Relaxed structures from a DFT study of SiMe3(NHSiMe3) adsorbed on bare Ir(111)

They can include metastable forms and reference structures, such as a clean host or a free molecule. Learned potentials proposed many of the starting structures, and made any amorphous part.

A slab (C6H19Ir64NSi2), relaxed in r2SCAN+rVV10 with the first 32 atoms held:
92
Lattice="10.8437 0 0 -5.4218 9.3909 0 0 0 31" pbc="T T F"
Ir 0 1.565 5
Ir 2.711 1.565 5
Ir 5.422 1.565 5
Ir 8.133 1.565 5
Ir -1.355 3.913 5
Ir 1.355 3.913 5
Ir 4.066 3.913 5
Ir 6.777 3.913 5
Ir -2.711 6.261 5
Ir 0 6.261 5
Ir 2.711 6.261 5
Ir 5.422 6.261 5
Ir -4.066 8.608 5
Ir -1.355 8.608 5
Ir 1.355 8.608 5
Ir 4.066 8.608 5
Ir 1.355 0.783 7.213
Ir 4.066 0.783 7.213
Ir 6.777 0.783 7.213
Ir 9.488 0.783 7.213
Ir 0 3.13 7.213
Ir 2.711 3.13 7.213
Ir 5.422 3.13 7.213
Ir 8.133 3.13 7.213
Ir -1.355 5.478 7.213
Ir 1.355 5.478 7.213
Ir 4.066 5.478 7.213
Ir 6.777 5.478 7.213
Ir -2.711 7.826 7.213
Ir 0 7.826 7.213
Ir 2.711 7.826 7.213
Ir 5.422 7.826 7.213
Ir -1.35 2.346 9.397
Ir 1.36 2.344 9.394
Ir 4.072 2.344 9.39
Ir 6.783 2.345 9.392
Ir -2.704 4.692 9.393
Ir 0.007 4.692 9.395
Ir 2.717 4.693 9.396
Ir 5.426 4.693 9.391
Ir -4.061 7.041 9.388
Ir -1.35 7.04 9.39
Ir 1.362 7.04 9.392
Ir 4.071 7.039 9.394
Ir -5.416 9.387 9.388
Ir -2.705 9.388 9.39
Ir 0.005 9.388 9.39
Ir 2.717 9.387 9.39
Ir 0.007 1.558 11.566
Ir 2.718 1.559 11.566
Ir 5.428 1.561 11.564
Ir 8.134 1.558 11.563
Ir -1.353 3.912 11.574
Ir 1.361 3.906 11.569
Ir 4.077 3.905 11.563
Ir 6.78 3.909 11.563
Ir -2.707 6.262 11.562
Ir 0 6.262 11.56
Ir 2.715 6.261 11.576
Ir 5.434 6.258 11.561
Ir -4.059 8.603 11.562
Ir -1.35 8.606 11.565
Ir 1.359 8.611 11.562
Ir 4.071 8.609 11.56
H -1.221 3.909 13.825
H 2.769 6.102 13.753
H 0.004 1.125 14.075
H 4.536 3.732 14.2
H 1.949 2.947 14.38
C 2.539 6.285 14.826
C -1.273 4.063 14.922
H 1.511 6.652 14.872
C -0.216 1.226 15.149
H -1.123 5.133 15.091
N 1.641 3.457 15.206
H 8.555 3.797 15.229
H 3.216 7.077 15.156
H 9.592 0.903 15.287
C 4.497 4.016 15.262
H 5.265 4.779 15.412
H 0.44 0.527 15.673
Si 0.047 2.988 15.707
Si 2.798 4.648 15.708
H 4.769 3.13 15.841
C 2.681 4.977 17.544
C -0.151 3.101 17.562
H -1.121 2.678 17.837
H 1.755 5.484 17.818
H 3.507 5.63 17.837
H -0.129 4.127 17.93
H 0.622 2.536 18.087
H 2.753 4.059 18.13

A slab (C6H19Ir64NSi2), relaxed in r2SCAN+rVV10 with the first 32 atoms held:
92
Lattice="10.8437 0 0 -5.4218 9.3909 0 0 0 31" pbc="T T F"
Ir 0 1.565 5
Ir 2.711 1.565 5
Ir 5.422 1.565 5
Ir 8.133 1.565 5
Ir -1.355 3.913 5
Ir 1.355 3.913 5
Ir 4.066 3.913 5
Ir 6.777 3.913 5
Ir -2.711 6.261 5
Ir 0 6.261 5
Ir 2.711 6.261 5
Ir 5.422 6.261 5
Ir -4.066 8.608 5
Ir -1.355 8.608 5
Ir 1.355 8.608 5
Ir 4.066 8.608 5
Ir 1.355 0.783 7.213
Ir 4.066 0.783 7.213
Ir 6.777 0.783 7.213
Ir 9.488 0.783 7.213
Ir 0 3.13 7.213
Ir 2.711 3.13 7.213
Ir 5.422 3.13 7.213
Ir 8.133 3.13 7.213
Ir -1.355 5.478 7.213
Ir 1.355 5.478 7.213
Ir 4.066 5.478 7.213
Ir 6.777 5.478 7.213
Ir -2.711 7.826 7.213
Ir 0 7.826 7.213
Ir 2.711 7.826 7.213
Ir 5.422 7.826 7.213
Ir -1.35 2.344 9.39
Ir 1.361 2.343 9.388
Ir 4.072 2.344 9.39
Ir 6.784 2.345 9.39
Ir -2.706 4.692 9.392
Ir 0.006 4.693 9.395
Ir 2.716 4.694 9.399
Ir 5.427 4.693 9.392
Ir -4.06 7.04 9.39
Ir -1.351 7.04 9.395
Ir 1.362 7.039 9.397
Ir 4.07 7.04 9.396
Ir -5.416 9.389 9.388
Ir -2.704 9.386 9.392
Ir 0.006 9.389 9.39
Ir 2.717 9.388 9.391
Ir 0.004 1.561 11.563
Ir 2.717 1.563 11.563
Ir 5.427 1.565 11.562
Ir 8.138 1.563 11.565
Ir -1.351 3.905 11.566
Ir 1.355 3.903 11.563
Ir 4.078 3.902 11.562
Ir 6.78 3.908 11.564
Ir -2.709 6.256 11.566
Ir 0.001 6.254 11.57
Ir 2.719 6.261 11.581
Ir 5.431 6.256 11.56
Ir -4.064 8.608 11.562
Ir -1.349 8.608 11.569
Ir 1.362 8.613 11.56
Ir 4.075 8.612 11.561
H 2.6 5.986 13.67
H -2.962 6.133 13.956
H -1.089 8.591 14.016
H 1.497 3.333 14.278
H -0.496 5.206 14.386
C 2.669 6.383 14.712
H 2.436 7.449 14.679
H 3.707 6.248 15.025
C -3.044 6.266 15.049
C -1.075 8.589 15.119
N -0.203 5.729 15.208
H -3.85 6.986 15.213
C 1.749 3.567 15.322
H -0.089 8.959 15.417
H 2.803 3.309 15.457
H 7.498 5.299 15.459
H -1.827 9.309 15.452
Si 1.421 5.367 15.686
Si -1.414 6.857 15.741
H 1.147 2.909 15.954
C 1.688 5.753 17.493
C -1.525 6.912 17.607
H 1.627 6.824 17.698
H 2.69 5.425 17.782
H -2.392 7.513 17.893
H -1.657 5.913 18.029
H 0.967 5.242 18.134
H -0.648 7.363 18.074

A slab (C6H19Ir64NSi2), relaxed in r2SCAN+rVV10 with the first 32 atoms held:
92
Lattice="10.8437 0 0 -5.4218 9.3909 0 0 0 31" pbc="T T F"
Ir 0 1.565 5
Ir 2.711 1.565 5
Ir 5.422 1.565 5
Ir 8.133 1.565 5
Ir -1.355 3.913 5
Ir 1.355 3.913 5
Ir 4.066 3.913 5
Ir 6.777 3.913 5
Ir -2.711 6.261 5
Ir 0 6.261 5
Ir 2.711 6.261 5
Ir 5.422 6.261 5
Ir -4.066 8.608 5
Ir -1.355 8.608 5
Ir 1.355 8.608 5
Ir 4.066 8.608 5
Ir 1.355 0.783 7.213
Ir 4.066 0.783 7.213
Ir 6.777 0.783 7.213
Ir 9.488 0.783 7.213
Ir 0 3.13 7.213
Ir 2.711 3.13 7.213
Ir 5.422 3.13 7.213
Ir 8.133 3.13 7.213
Ir -1.355 5.478 7.213
Ir 1.355 5.478 7.213
Ir 4.066 5.478 7.213
Ir 6.777 5.478 7.213
Ir -2.711 7.826 7.213
Ir 0 7.826 7.213
Ir 2.711 7.826 7.213
Ir 5.422 7.826 7.213
Ir -1.35 2.344 9.391
Ir 1.36 2.344 9.388
Ir 4.072 2.342 9.39
Ir 6.785 2.345 9.389
Ir -2.705 4.69 9.389
Ir 0.006 4.694 9.394
Ir 2.716 4.692 9.394
Ir 5.426 4.693 9.392
Ir -4.059 7.04 9.389
Ir -1.35 7.042 9.398
Ir 1.363 7.039 9.399
Ir 4.07 7.04 9.395
Ir -5.417 9.389 9.388
Ir -2.705 9.387 9.392
Ir 0.004 9.387 9.396
Ir 2.717 9.387 9.391
Ir 0.006 1.561 11.564
Ir 2.714 1.571 11.561
Ir 5.429 1.567 11.562
Ir 8.138 1.563 11.566
Ir -1.349 3.908 11.566
Ir 1.355 3.905 11.562
Ir 4.077 3.903 11.561
Ir 6.781 3.909 11.564
Ir -2.711 6.254 11.562
Ir 0.005 6.252 11.571
Ir 2.72 6.256 11.576
Ir 5.434 6.256 11.561
Ir -4.07 8.604 11.56
Ir -1.351 8.61 11.577
Ir 1.365 8.612 11.564
Ir 4.074 8.612 11.562
H 2.756 6.411 13.737
H -1.372 8.461 13.709
H -2.722 5.694 14.198
H 2.684 4.869 14.63
H 1.742 8.979 14.646
H 0.016 5.577 14.75
C 2.882 5.938 14.737
C -1.615 8.742 14.761
H -2.626 9.156 14.764
H 4.515 0.134 15.039
H 3.931 6.074 15.011
C -2.809 5.984 15.253
N 0.08 6.388 15.354
H 7.055 6.454 15.375
Si -1.432 7.146 15.732
C 1.928 8.665 15.68
H -2.794 5.065 15.844
Si 1.68 6.822 15.863
H 2.955 8.945 15.93
H 1.266 9.245 16.328
C 2.014 6.319 17.633
C -1.506 7.572 17.551
H 1.896 5.24 17.762
H -2.454 8.061 17.791
H -0.706 8.259 17.838
H 3.033 6.582 17.929
H -1.419 6.678 18.172
H 1.329 6.812 18.325

A slab (C6H19Ir64NSi2), relaxed in r2SCAN+rVV10 with the first 32 atoms held:
92
Lattice="10.8437 0 0 -5.4218 9.3909 0 0 0 31" pbc="T T F"
Ir 0 1.565 5
Ir 2.711 1.565 5
Ir 5.422 1.565 5
Ir 8.133 1.565 5
Ir -1.355 3.913 5
Ir 1.355 3.913 5
Ir 4.066 3.913 5
Ir 6.777 3.913 5
Ir -2.711 6.261 5
Ir 0 6.261 5
Ir 2.711 6.261 5
Ir 5.422 6.261 5
Ir -4.066 8.608 5
Ir -1.355 8.608 5
Ir 1.355 8.608 5
Ir 4.066 8.608 5
Ir 1.355 0.783 7.213
Ir 4.066 0.783 7.213
Ir 6.777 0.783 7.213
Ir 9.488 0.783 7.213
Ir 0 3.13 7.213
Ir 2.711 3.13 7.213
Ir 5.422 3.13 7.213
Ir 8.133 3.13 7.213
Ir -1.355 5.478 7.213
Ir 1.355 5.478 7.213
Ir 4.066 5.478 7.213
Ir 6.777 5.478 7.213
Ir -2.711 7.826 7.213
Ir 0 7.826 7.213
Ir 2.711 7.826 7.213
Ir 5.422 7.826 7.213
Ir -1.35 2.343 9.388
Ir 1.362 2.344 9.393
Ir 4.073 2.345 9.392
Ir 6.783 2.343 9.388
Ir -2.705 4.694 9.399
Ir 0.003 4.694 9.39
Ir 2.716 4.691 9.392
Ir 5.429 4.693 9.39
Ir -4.056 7.037 9.401
Ir -1.352 7.039 9.402
Ir 1.362 7.041 9.389
Ir 4.072 7.04 9.39
Ir -5.416 9.388 9.391
Ir -2.705 9.388 9.395
Ir 0.005 9.387 9.391
Ir 2.717 9.387 9.39
Ir 0.002 1.562 11.563
Ir 2.716 1.565 11.569
Ir 5.432 1.561 11.563
Ir 8.138 1.563 11.564
Ir -1.341 3.898 11.559
Ir 1.36 3.914 11.564
Ir 4.073 3.915 11.562
Ir 6.774 3.901 11.56
Ir -2.71 6.253 11.592
Ir 0.02 6.255 11.561
Ir 2.717 6.258 11.563
Ir 5.416 6.256 11.562
Ir -4.067 8.614 11.564
Ir -1.346 8.617 11.566
Ir 1.361 8.607 11.566
Ir 4.07 8.605 11.565
H -2.35 6.471 13.548
H 2.782 1.792 13.893
H 0.505 6.592 14.317
H -2.654 4.977 14.513
C -2.726 6.065 14.528
H -4.564 8.961 14.462
H 7.077 6.371 14.642
H -0.856 8.982 14.791
C 3.003 1.979 14.959
H 4.042 2.313 15.016
H 2.358 2.807 15.267
C 0.19 6.291 15.325
H 0.227 5.198 15.357
N -1.562 8.632 15.428
C -4.469 9.186 15.531
Si -1.52 6.928 15.697
H 0.197 0.548 15.774
Si 2.674 0.415 15.92
H 0.93 6.681 16.028
H -4.724 8.278 16.085
C -2.051 6.525 17.443
H -2.036 5.444 17.601
H -3.066 6.871 17.649
C 2.8 0.77 17.753
H 3.795 1.142 18.009
H 2.071 1.528 18.051
H -1.382 6.986 18.173
H -2.807 9.269 18.354

A slab (C6H19Ir64NSi2), relaxed in r2SCAN+rVV10 with the first 32 atoms held:
92
Lattice="10.8437 0 0 -5.4218 9.3909 0 0 0 31" pbc="T T F"
Ir 0 1.565 5
Ir 2.711 1.565 5
Ir 5.422 1.565 5
Ir 8.133 1.565 5
Ir -1.355 3.913 5
Ir 1.355 3.913 5
Ir 4.066 3.913 5
Ir 6.777 3.913 5
Ir -2.711 6.261 5
Ir 0 6.261 5
Ir 2.711 6.261 5
Ir 5.422 6.261 5
Ir -4.066 8.608 5
Ir -1.355 8.608 5
Ir 1.355 8.608 5
Ir 4.066 8.608 5
Ir 1.355 0.783 7.213
Ir 4.066 0.783 7.213
Ir 6.777 0.783 7.213
Ir 9.488 0.783 7.213
Ir 0 3.13 7.213
Ir 2.711 3.13 7.213
Ir 5.422 3.13 7.213
Ir 8.133 3.13 7.213
Ir -1.355 5.478 7.213
Ir 1.355 5.478 7.213
Ir 4.066 5.478 7.213
Ir 6.777 5.478 7.213
Ir -2.711 7.826 7.213
Ir 0 7.826 7.213
Ir 2.711 7.826 7.213
Ir 5.422 7.826 7.213
Ir 2.713 0.001 9.367
Ir 6.789 2.348 9.389
Ir -1.349 2.359 9.4
Ir 1.35 2.362 9.405
Ir 4.067 2.355 9.378
Ir -2.692 4.689 9.389
Ir 2.706 4.705 9.446
Ir 5.435 4.683 9.392
Ir -1.331 7.029 9.381
Ir 1.379 7.017 9.411
Ir 4.072 7.021 9.377
Ir 6.786 7.027 9.374
Ir 0.013 9.38 9.373
Ir 2.726 9.379 9.388
Ir 5.416 9.386 9.394
Ir -0.004 4.678 9.452
Ir 0.003 1.541 11.55
Ir 2.732 1.539 11.55
Ir 8.115 1.527 11.533
Ir 5.468 6.247 11.524
Ir -2.696 6.304 11.541
Ir -4.035 8.612 11.539
Ir 5.4 1.548 11.551
Ir 1.364 3.905 11.644
Ir 4.094 3.888 11.559
Ir 6.763 3.901 11.617
Ir -0.031 6.292 11.581
Ir -1.358 8.614 11.552
Ir 1.306 8.627 11.55
Ir 4.077 8.61 11.585
Ir 2.745 6.294 11.916
Ir -1.393 3.872 11.992
H 6.657 3.957 13.332
H 4.179 8.658 13.298
C 3.644 7.531 13.433
C 7.907 3.919 13.479
N 1.381 3.831 13.801
H 4.477 7.037 13.934
H 0.42 0.864 14.038
H 2.048 3.101 14.046
Si -0.317 3.32 14.029
Si 2.089 5.461 14.021
H 7.907 3.035 14.121
H 7.982 4.832 14.069
H 2.916 7.888 14.164
H -0.151 6.501 14.4
C -0.184 1.54 14.65
H 9.662 1.105 14.751
H 4.286 4.532 14.77
H 1.12 7.615 14.809
C 0.83 6.566 14.878
C 3.462 5.066 15.252
H 0.266 1.584 15.65
C -0.947 4.113 15.631
H -1.323 5.131 15.57
H 3.868 5.951 15.744
H 0.724 6.308 15.935
H -1.736 3.482 16.047
H 3.048 4.42 16.033
H -0.118 4.099 16.345

A slab (C6H19Ir64NSi2), relaxed in rev-vdW-DF2 with the first 32 atoms held:
92
Lattice="10.9141 0 0 -5.4571 9.4519 0 0 0 31.2015" pbc="T T F"
Ir 0 1.575 5.032
Ir 2.729 1.575 5.032
Ir 5.457 1.575 5.032
Ir 8.186 1.575 5.032
Ir -1.364 3.938 5.032
Ir 1.364 3.938 5.032
Ir 4.092 3.938 5.032
Ir 6.821 3.938 5.032
Ir -2.729 6.302 5.032
Ir 0 6.302 5.032
Ir 2.729 6.302 5.032
Ir 5.457 6.302 5.032
Ir -4.092 8.664 5.032
Ir -1.364 8.664 5.032
Ir 1.364 8.664 5.032
Ir 4.092 8.664 5.032
Ir 1.364 0.788 7.26
Ir 4.092 0.788 7.26
Ir 6.821 0.788 7.26
Ir 9.55 0.788 7.26
Ir 0 3.15 7.26
Ir 2.729 3.15 7.26
Ir 5.457 3.15 7.26
Ir 8.186 3.15 7.26
Ir -1.364 5.514 7.26
Ir 1.364 5.514 7.26
Ir 4.092 5.514 7.26
Ir 6.821 5.514 7.26
Ir -2.729 7.877 7.26
Ir 0 7.877 7.26
Ir 2.729 7.877 7.26
Ir 5.457 7.877 7.26
Ir -1.359 2.36 9.451
Ir 1.369 2.36 9.451
Ir 4.098 2.36 9.452
Ir 6.827 2.361 9.452
Ir -2.724 4.723 9.451
Ir 0.005 4.723 9.456
Ir 2.733 4.724 9.456
Ir 5.462 4.724 9.453
Ir -4.087 7.086 9.452
Ir -1.36 7.087 9.457
Ir 1.368 7.086 9.454
Ir 4.097 7.086 9.453
Ir -5.452 9.45 9.45
Ir -2.722 9.448 9.454
Ir 0.004 9.449 9.454
Ir 2.734 9.45 9.452
Ir 0.002 1.57 11.638
Ir 2.734 1.574 11.636
Ir 5.463 1.578 11.637
Ir 8.19 1.574 11.641
Ir -1.363 3.934 11.641
Ir 1.367 3.933 11.643
Ir 4.1 3.934 11.639
Ir 6.824 3.935 11.64
Ir -2.73 6.295 11.639
Ir 0.005 6.296 11.646
Ir 2.734 6.302 11.645
Ir 5.461 6.298 11.639
Ir -4.094 8.663 11.638
Ir -1.359 8.664 11.65
Ir 1.373 8.665 11.636
Ir 4.098 8.665 11.638
H -1.321 8.535 13.914
H 1.449 3.66 14.1
H 2.596 6.518 14.153
H -3.241 6.196 14.325
H -0.638 5.325 14.542
C -1.173 8.696 15.011
H -0.142 9.063 15.139
C 1.583 3.651 15.203
H 3.583 0.037 15.316
C 2.587 6.543 15.263
H 2.614 3.312 15.391
N -0.336 5.833 15.381
C -3.197 6.443 15.403
H 0.885 2.9 15.605
H 3.597 6.267 15.605
H -3.966 7.211 15.587
H 2.395 7.588 15.555
Si 1.267 5.364 15.903
Si -1.485 7.049 15.875
H 7.443 5.533 15.959
C -1.385 7.356 17.725
C 1.392 5.305 17.777
H -0.435 7.825 18.021
H -2.195 8.042 18.018
H 2.365 4.869 18.055
H 0.602 4.678 18.216
H 1.337 6.301 18.239
H -1.502 6.427 18.301

A slab (C6H19Ir64NSi2), relaxed in vdW-DF2 with the first 32 atoms held:
92
Lattice="11.2731 0 0 -5.6365 9.7628 0 0 0 32.2276" pbc="T T F"
Ir 0 1.627 5.198
Ir 2.818 1.627 5.198
Ir 5.637 1.627 5.198
Ir 8.455 1.627 5.198
Ir -1.409 4.068 5.198
Ir 1.409 4.068 5.198
Ir 4.227 4.068 5.198
Ir 7.045 4.068 5.198
Ir -2.818 6.509 5.198
Ir 0 6.509 5.198
Ir 2.818 6.509 5.198
Ir 5.637 6.509 5.198
Ir -4.227 8.949 5.198
Ir -1.409 8.949 5.198
Ir 1.409 8.949 5.198
Ir 4.227 8.949 5.198
Ir 1.409 0.814 7.499
Ir 4.227 0.814 7.499
Ir 7.045 0.814 7.499
Ir 9.864 0.814 7.499
Ir 0 3.254 7.499
Ir 2.818 3.254 7.499
Ir 5.637 3.254 7.499
Ir 8.455 3.254 7.499
Ir -1.409 5.695 7.499
Ir 1.409 5.695 7.499
Ir 4.227 5.695 7.499
Ir 7.045 5.695 7.499
Ir -2.818 8.136 7.499
Ir 0 8.136 7.499
Ir 2.818 8.136 7.499
Ir 5.637 8.136 7.499
Ir 0.002 0 9.758
Ir 5.638 0 9.758
Ir 8.457 0 9.759
Ir -1.407 2.44 9.759
Ir 1.411 2.439 9.758
Ir 4.229 2.44 9.759
Ir 7.048 2.44 9.759
Ir -2.817 4.88 9.759
Ir 0.002 4.88 9.762
Ir 2.82 4.881 9.761
Ir 5.638 4.881 9.759
Ir -4.226 7.321 9.759
Ir -1.408 7.321 9.761
Ir 1.41 7.321 9.76
Ir 4.229 7.322 9.759
Ir -2.816 9.761 9.759
Ir 0.001 1.625 12.022
Ir 2.822 1.625 12.021
Ir 5.639 1.628 12.021
Ir 8.457 1.627 12.024
Ir -1.408 4.065 12.024
Ir 1.411 4.064 12.022
Ir 4.232 4.065 12.022
Ir 7.047 4.066 12.022
Ir -2.819 6.506 12.022
Ir 0.002 6.506 12.027
Ir 2.821 6.509 12.023
Ir 5.638 6.507 12.021
Ir -1.406 8.95 12.023
Ir 4.231 8.95 12.021
Ir -4.227 8.95 12.022
Ir 1.413 8.95 12.019
H 1.58 3.79 14.792
H -3.08 6.526 14.788
H 2.652 6.763 14.766
H -1.019 8.916 14.781
H -0.562 5.474 15.221
C 1.732 3.829 15.878
C -3.121 6.666 15.876
C 2.655 6.78 15.863
C -1.004 8.918 15.879
H 2.769 3.534 16.067
N -0.264 5.985 16.05
H -3.889 7.421 16.073
H 3.669 6.532 16.195
H 2.442 7.809 16.17
H -0.002 9.235 16.187
H -1.717 9.678 16.217
H 1.076 3.078 16.328
H 7.821 5.72 16.315
Si 1.371 5.561 16.549
Si -1.437 7.198 16.553
C 1.524 5.56 18.435
C -1.518 7.319 18.44
H 2.508 5.176 18.72
H -2.342 7.981 18.727
H 0.767 4.925 18.902
H -1.696 6.343 18.9
H 1.431 6.562 18.861
H -0.604 7.733 18.871

A slab (C6H19Ir64NSi2), relaxed in rev-vdW-DF2 with the first 32 atoms held:
92
Lattice="10.9141 0 0 -5.4571 9.4519 0 0 0 31.2015" pbc="T T F"
Ir 0 1.575 5.032
Ir 2.729 1.575 5.032
Ir 5.457 1.575 5.032
Ir 8.186 1.575 5.032
Ir -1.364 3.938 5.032
Ir 1.364 3.938 5.032
Ir 4.092 3.938 5.032
Ir 6.821 3.938 5.032
Ir -2.729 6.302 5.032
Ir 0 6.302 5.032
Ir 2.729 6.302 5.032
Ir 5.457 6.302 5.032
Ir -4.092 8.664 5.032
Ir -1.364 8.664 5.032
Ir 1.364 8.664 5.032
Ir 4.092 8.664 5.032
Ir 1.364 0.788 7.26
Ir 4.092 0.788 7.26
Ir 6.821 0.788 7.26
Ir 9.55 0.788 7.26
Ir 0 3.15 7.26
Ir 2.729 3.15 7.26
Ir 5.457 3.15 7.26
Ir 8.186 3.15 7.26
Ir -1.364 5.514 7.26
Ir 1.364 5.514 7.26
Ir 4.092 5.514 7.26
Ir 6.821 5.514 7.26
Ir -2.729 7.877 7.26
Ir 0 7.877 7.26
Ir 2.729 7.877 7.26
Ir 5.457 7.877 7.26
Ir 2.73 0.001 9.429
Ir 4.091 2.37 9.44
Ir -4.085 7.075 9.435
Ir -1.341 7.076 9.443
Ir 4.097 7.068 9.439
Ir 0.011 9.443 9.434
Ir 2.742 9.44 9.449
Ir -1.359 2.376 9.462
Ir 1.359 2.379 9.466
Ir 6.832 2.364 9.45
Ir -2.71 4.72 9.45
Ir -0.005 4.708 9.513
Ir 2.721 4.738 9.508
Ir 5.47 4.714 9.452
Ir 1.387 7.063 9.474
Ir 5.45 9.447 9.454
Ir 2.748 1.55 11.626
Ir 8.166 1.536 11.609
Ir 0.003 1.551 11.623
Ir 5.435 1.558 11.627
Ir 4.12 3.915 11.635
Ir -2.713 6.345 11.616
Ir 5.503 6.288 11.6
Ir -4.063 8.667 11.615
Ir -1.368 8.67 11.628
Ir 1.314 8.684 11.626
Ir 1.37 3.932 11.715
Ir 6.806 3.927 11.68
Ir -0.031 6.332 11.657
Ir 4.103 8.668 11.651
Ir 2.759 6.337 11.993
Ir -1.404 3.894 12.068
H 6.709 3.993 13.426
H 4.21 8.708 13.392
C 3.663 7.592 13.521
C 7.951 3.953 13.566
N 1.388 3.854 13.881
H 4.492 7.082 14.031
H 0.442 0.875 14.142
H 2.06 3.113 14.121
Si -0.32 3.334 14.121
Si 2.111 5.489 14.114
H 7.962 3.062 14.212
H 8.043 4.875 14.153
H 2.916 7.948 14.243
H -0.126 6.559 14.518
C -0.17 1.552 14.76
H 4.304 4.502 14.845
H 9.743 1.105 14.868
C 0.862 6.597 15.002
H 1.173 7.65 14.962
C 3.496 5.066 15.337
C -0.956 4.141 15.726
H -1.329 5.167 15.652
H 0.288 1.606 15.764
H 3.935 5.952 15.818
H -1.757 3.511 16.142
H 3.071 4.435 16.136
H 0.757 6.31 16.059
H -0.125 4.126 16.45

A slab (C6H19Ir64NSi2), relaxed in vdW-DF2 with the first 32 atoms held:
92
Lattice="11.2731 0 0 -5.6365 9.7628 0 0 0 32.2276" pbc="T T F"
Ir 0 1.627 5.198
Ir 2.818 1.627 5.198
Ir 5.637 1.627 5.198
Ir 8.455 1.627 5.198
Ir -1.409 4.068 5.198
Ir 1.409 4.068 5.198
Ir 4.227 4.068 5.198
Ir 7.045 4.068 5.198
Ir -2.818 6.509 5.198
Ir 0 6.509 5.198
Ir 2.818 6.509 5.198
Ir 5.637 6.509 5.198
Ir -4.227 8.949 5.198
Ir -1.409 8.949 5.198
Ir 1.409 8.949 5.198
Ir 4.227 8.949 5.198
Ir 1.409 0.814 7.499
Ir 4.227 0.814 7.499
Ir 7.045 0.814 7.499
Ir 9.864 0.814 7.499
Ir 0 3.254 7.499
Ir 2.818 3.254 7.499
Ir 5.637 3.254 7.499
Ir 8.455 3.254 7.499
Ir -1.409 5.695 7.499
Ir 1.409 5.695 7.499
Ir 4.227 5.695 7.499
Ir 7.045 5.695 7.499
Ir -2.818 8.136 7.499
Ir 0 8.136 7.499
Ir 2.818 8.136 7.499
Ir 5.637 8.136 7.499
Ir 2.817 0.002 9.731
Ir 7.059 2.442 9.749
Ir 4.215 2.454 9.743
Ir 7.051 7.31 9.743
Ir 0.006 9.75 9.731
Ir -1.406 2.462 9.762
Ir 1.399 2.468 9.778
Ir -2.791 4.878 9.756
Ir -0.002 4.864 9.84
Ir 2.799 4.905 9.82
Ir 5.653 4.871 9.764
Ir -1.382 7.303 9.75
Ir 1.428 7.294 9.777
Ir 4.22 7.3 9.753
Ir 2.823 9.749 9.751
Ir 5.616 9.756 9.77
Ir -0.007 1.609 11.994
Ir 2.839 1.598 12
Ir 5.616 1.609 11.998
Ir 8.438 1.592 11.986
Ir 4.262 4.051 11.997
Ir 7.039 4.055 12.017
Ir 5.685 6.496 11.991
Ir -2.8 6.565 11.999
Ir 4.248 8.948 12.006
Ir -4.2 8.96 11.997
Ir -1.413 8.96 12.008
Ir 1.35 8.959 12.001
Ir 1.411 4.076 12.127
Ir -0.024 6.542 12.052
Ir -1.467 4.023 12.622
Ir 2.897 6.547 12.606
H 7.057 4.076 13.941
H 4.212 8.959 13.924
C 3.633 7.994 14.148
C 8.181 4.096 14.163
N 1.485 3.948 14.397
H 2 3.08 14.557
Si -0.291 3.663 14.709
H 8.288 5.032 14.703
Si 2.589 5.37 14.703
H 2.772 8.37 14.689
H 8.27 3.227 14.813
H 4.345 7.487 14.799
H 0.227 1.176 14.853
H 4.505 3.713 14.905
C -0.335 1.901 15.446
H 9.91 1.536 15.526
C 4.137 4.566 15.48
H 4.956 5.287 15.562
H 1.004 7.02 15.845
H -0.97 5.808 15.93
C 1.874 6.423 16.124
C -0.861 4.75 16.17
H 0.093 1.927 16.455
H 3.89 4.22 16.491
H -1.823 4.382 16.53
H 2.647 7.1 16.492
H -0.152 4.647 16.993
H 1.601 5.771 16.956
